Relaxed surfaces of Cu2MgIn2S5 (Cm)

Miller indices refer to the conventional cell with roughly a = 20.6 Å, b = 4.0 Å, c = 5.6 Å, beta = 105.6°. A slab's termination, or an adsorbate's site, needn't be the most stable one. Unless it was free, the lattice is the bulk crystal's, which may come from another functional.

A (312) slab (12 Cu, 12 In, 6 Mg and 30 S atoms), relaxed in r2SCAN with the first 20 atoms held:
60
Lattice="9.6397 0 0 3.2989 11.3742 0 0 0 24.3737" pbc="T T F"
S 3.911 2.273 11.096
S 3.947 9.171 11.112
In 6.417 2.252 11.241
S 10.393 4.68 11.234
Cu 9.606 6.887 11.194
In 6.44 9.073 11.193
Cu 12.866 11.353 11.166
Mg 3.193 4.66 11.272
S 7.305 6.784 11.315
S 10.558 11.313 11.313
S 0.667 1.152 13.059
S 10.342 8.05 13.075
Cu 9.621 10.231 13.129
In 3.172 1.131 13.204
Mg 9.588 3.539 13.235
S 7.148 3.559 13.197
Cu 6.362 5.766 13.157
In 3.195 7.952 13.156
S 4.06 5.662 13.278
S 7.314 10.191 13.276
S 4.1 2.039 7.084
S 4.207 8.875 7.137
S 7.172 0.004 7.225
S 10.447 4.479 7.187
S 7.277 6.833 7.159
In 3.195 4.119 7.74
Mg 9.524 6.696 7.718
Cu 6.173 1.906 7.812
Cu 6.309 8.722 7.824
In 12.787 10.866 7.835
Cu 3.259 1.246 9.043
Cu 3.289 8.134 9.083
S 7.122 3.44 9.155
Mg 6.458 5.903 9.179
In 9.603 10.2 9.24
S 7.138 10.346 9.159
In 9.611 3.374 9.264
S 3.991 5.825 9.276
S 0.935 1.099 9.387
S 10.621 7.972 9.396
S 7.072 0.064 14.973
S 7.143 7.021 15.005
In 9.637 6.758 15.123
In 9.578 0.03 15.238
Mg 6.371 2.411 15.224
S 3.915 2.457 15.172
S 10.546 4.505 15.213
S 4.13 9.099 15.201
Cu 3.266 4.765 15.29
Cu 6.497 9.25 15.281
Cu 9.272 3.233 16.529
Cu 2.967 7.714 16.527
In 9.214 9.937 16.547
In 6.009 5.52 16.6
Mg 2.858 1.087 16.839
S 0.527 1.27 17.235
S 7.175 3.486 17.211
S 10.47 7.971 17.156
S 3.745 5.787 17.271
S 6.985 10.268 17.305

A (010) slab (12 Cu, 12 In, 6 Mg and 30 S atoms), relaxed in r2SCAN:
60
Lattice="5.5106 0 0 0.0239 19.7525 0 0 0 24.2266" pbc="T T F"
S 1.608 9.801 6.876
S 1.305 1.925 7.007
S 1.328 5.8 7.009
S 1.623 13.766 6.993
S 1.399 17.912 7.036
Mg 0.311 7.883 7.496
In 0.438 15.81 7.605
Cu 0.39 0.032 7.74
Cu 0.416 3.84 7.685
In 0.529 11.722 7.787
In 2.713 1.926 8.961
In 2.767 5.828 8.961
Cu 2.558 9.896 8.988
S 4.041 8.002 9.115
Cu 2.698 13.737 9.059
Mg 2.767 17.916 9.058
S 4.266 3.903 9.215
S 4.03 11.812 9.17
S 4.031 15.695 9.175
S 4.242 0 9.269
S 1.512 9.864 11.039
S 1.22 1.962 11.066
S 1.257 5.855 11.058
Mg 5.472 7.986 11.121
S 1.53 13.79 11.076
S 1.355 17.849 11.098
Cu 5.487 0.008 11.207
Cu 5.489 3.894 11.163
In 0.035 15.772 11.232
In 5.506 11.792 11.273
In 2.739 1.915 12.954
In 2.779 5.895 12.995
Cu 2.744 9.884 13.02
S 4.098 7.973 13.129
Cu 2.746 13.771 13.064
Mg 2.728 17.862 13.106
S 4.273 3.914 13.15
S 3.988 11.838 13.161
S 4.024 15.732 13.169
S 4.279 19.741 13.187
S 1.498 9.876 14.958
S 1.523 13.779 15.011
S 1.263 1.935 15.056
S 1.264 5.818 15.052
S 1.297 17.878 15.112
Cu 5.301 0.02 15.239
Cu 5.441 3.861 15.167
Mg 5.51 8.04 15.168
In 5.48 11.802 15.266
In 0.024 15.704 15.266
In 3.273 1.845 16.439
Cu 3.157 9.908 16.486
Cu 3.183 13.716 16.541
In 3.181 5.933 16.621
Mg 3.078 17.76 16.731
S 4.366 3.89 17.234
S 4.143 8.036 17.191
S 4.073 11.801 17.22
S 4.095 15.676 17.217
S 4.375 19.677 17.351

A (20-1) slab (12 Cu, 12 In, 6 Mg and 30 S atoms), relaxed in r2SCAN with the first 30 atoms held:
60
Lattice="7.9093 0 0 1.9773 10.2566 0 0 0 30.2587" pbc="T T F"
Mg 1.977 1.061 11.401
Mg 5.932 1.061 11.401
S 3.955 9.112 12.358
S 7.909 9.112 12.358
Cu 1.977 5.036 12.476
Cu 5.932 5.036 12.476
S 1.977 2.801 13.194
S 5.932 2.801 13.194
Cu 1.977 8.763 13.494
Cu 5.932 8.763 13.494
S 1.977 6.545 14.21
S 5.932 6.545 14.21
In 3.955 2.333 14.666
In 7.909 2.333 14.666
S 1.977 10.218 15.331
S 5.932 10.218 15.331
In 3.955 6.177 15.688
In 7.909 6.177 15.688
S 3.955 3.835 16.619
S 7.909 3.835 16.619
Mg 3.955 9.831 16.707
Mg 7.909 9.831 16.707
S 3.955 7.625 17.665
S 7.909 7.625 17.665
Cu 1.977 3.549 17.782
Cu 5.932 3.549 17.782
S 1.977 1.315 18.5
S 5.932 1.315 18.5
Cu 1.977 7.276 18.8
Cu 5.932 7.276 18.8
S 1.977 4.005 7.593
S 5.928 4.215 7.605
Cu 1.979 6.085 7.939
S 5.932 7.846 8.824
S 1.98 7.943 8.958
Cu 1.966 10.058 9.039
In 4.028 3.937 9.059
In 7.832 3.97 9.056
Cu 5.937 9.936 9.192
S 3.953 1.606 10.083
S 7.909 1.638 10.08
In 4.048 7.573 10.471
In 7.818 7.581 10.468
S 3.949 5.222 11.231
S 7.915 5.233 11.235
S 1.978 5.042 19.518
S 5.933 5.037 19.53
In 3.954 0.945 20
In 7.91 0.942 19.999
S 1.971 8.807 20.597
S 5.925 8.811 20.595
In 3.94 4.732 21.097
In 7.923 4.728 21.096
Mg 3.948 7.995 21.713
Mg 7.899 7.987 21.703
S 3.808 2.338 21.994
S 8.051 2.334 21.995
Cu 5.929 2.312 22.111
S 3.984 6.115 23.016
S 7.931 6.114 23.014

A (71-2) slab (12 Cu, 12 In, 6 Mg and 30 S atoms), relaxed in r2SCAN with the first 20 atoms held:
60
Lattice="9.6397 0 0 -3.2852 11.3839 0 0 0 24.3632" pbc="T T F"
S 7.189 0.049 11.104
Mg -0.011 0.071 11.14
Cu 3.157 2.257 11.142
S 3.893 4.468 11.093
S 0.667 8.97 11.148
In 6.386 4.488 11.218
Cu -0.073 6.744 11.2
In 3.172 9.085 11.24
S 0.856 2.309 11.292
S 7.26 6.85 11.309
S 3.944 1.173 13.065
Mg 6.384 1.195 13.102
Cu -0.088 3.382 13.104
S 0.648 5.592 13.054
S -2.578 10.094 13.109
In 3.141 5.612 13.179
Cu 6.322 7.868 13.162
In -0.073 10.209 13.201
S 7.251 3.433 13.254
S 4.015 7.975 13.271
S 7.296 0.224 7.012
S 4.057 4.782 7.106
S 0.798 2.232 7.202
S 7.151 6.722 7.2
S 0.763 9.172 7.157
Mg 3.116 9.568 7.579
Cu 9.345 0.345 7.789
In 3.127 2.707 7.839
Cu 6.135 4.825 7.844
In -0.157 7.046 7.805
Cu 6.533 0.953 8.995
Cu 3.289 5.498 9.116
Mg -0.065 10.37 9.132
In -0.088 3.305 9.239
S 7.082 3.283 9.158
S 3.879 7.841 9.18
In 6.379 7.926 9.238
S -2.495 10.284 9.156
S 4.204 1.161 9.365
S 0.946 5.631 9.415
S 0.681 2.306 15.013
S 7.091 6.602 14.959
Mg 3.111 2.284 15.127
S 3.821 11.224 15.095
Cu 6.358 4.312 15.22
S 4.025 4.532 15.206
In -0.04 6.78 15.158
S 0.865 9.103 15.193
In 6.33 11.358 15.169
Cu 3.21 8.868 15.265
Cu 2.905 5.99 16.522
Cu -0.318 10.487 16.499
In 6.063 1.503 16.64
In 5.988 8.08 16.558
Mg -0.337 3.715 16.654
S 3.765 1.067 17.146
S -2.443 10.169 17.137
S 0.765 5.727 17.193
S 7.037 3.563 17.318
S 3.733 7.918 17.25

A (100) slab (4 Cu, 4 In, 2 Mg and 10 S atoms), relaxed in r2SCAN with the first 8 atoms held:
20
Lattice="3.9546 0 0 0 5.5106 0 0 0 32.1717" pbc="T T F"
S 0 1.592 13.153
Cu 1.977 2.78 13.183
In 0 0.079 15.08
S 1.977 4.067 15.125
Cu 1.977 2.805 17.046
S 0 1.607 17.084
S 1.977 4.099 19.004
In 0 0.133 19.058
S 1.977 4.356 7.119
Cu 0 5.18 7.678
In 1.977 2.954 9.083
S 0 1.389 9.168
Mg 0 0.064 11.261
S 1.977 4.149 11.293
Mg 1.977 2.852 21.111
S 0 1.38 21.227
S 1.977 4.253 23.102
Cu 0 0.093 23.227
In 1.977 2.104 24.311
S 0 1.104 25.356
